Relaxed crystal structures

YPd5As (P4/mmm), relaxed in r2SCAN:
{"group": "P4/mmm", "cell": {"a": 4.088, "c": 7.122}, "sites": [["Y", "1a", 0, 0, 0], ["Pd", "1c", 0.5, 0.5, 0], ["Pd", "4i", 0, 0.5, 0.2924], ["As", "1d", 0.5, 0.5, 0.5]]}
